Relaxed surfaces of CaTe2LaLi4In (P4/nmm)

Miller indices refer to the conventional cell with roughly a = 4.5 Å, c = 23.7 Å. A slab's termination, or an adsorbate's site, needn't be the most stable one. Unless it was free, the lattice is the bulk crystal's, which may come from another functional.

A (001) slab (2 Ca, 2 In, 2 La, 8 Li and 4 Te atoms, net moment 1 μB), relaxed in r2SCAN with the first 10 atoms held:
18
Lattice="4.5019 0 0 0 4.5019 0 0 0 36.8164" pbc="T T F"
Li 3.376 1.125 13.143
Li 1.125 3.376 13.143
Li 1.125 1.125 15.034
Li 3.376 3.376 15.429
Li 3.376 1.125 17.319
Li 1.125 3.376 17.319
In 3.376 3.376 19.037
Li 1.125 1.125 19.755
La 3.376 3.376 22.278
Te 1.125 1.125 22.643
Te 3.376 3.376 7.682
La 1.125 1.125 8.254
Li 3.376 3.376 10.638
In 1.125 1.125 11.427
Te 3.376 3.376 25.695
Ca 1.125 1.125 25.836
Ca 3.376 3.376 28.812
Te 1.125 1.125 29.041

A (001) slab (2 Ca, 2 In, 2 La, 8 Li and 4 Te atoms, net moment 1.1 μB), relaxed in r2SCAN:
18
Lattice="4.5019 0 0 0 4.5019 0 0 0 36.7958" pbc="T T F"
Te 1.125 1.125 7.799
Ca 3.376 3.376 7.909
Te 3.376 3.376 10.991
La 1.125 1.125 11.265
Li 3.376 3.376 13.854
In 1.125 1.125 14.532
Li 3.376 1.125 16.291
Li 1.125 3.376 16.291
Li 1.125 1.125 18.201
Li 3.376 3.376 18.595
Li 3.376 1.125 20.505
Li 1.125 3.376 20.505
In 3.376 3.376 22.264
Li 1.125 1.125 22.942
La 3.376 3.376 25.531
Te 1.125 1.125 25.805
Ca 1.125 1.125 28.887
Te 3.376 3.376 28.997
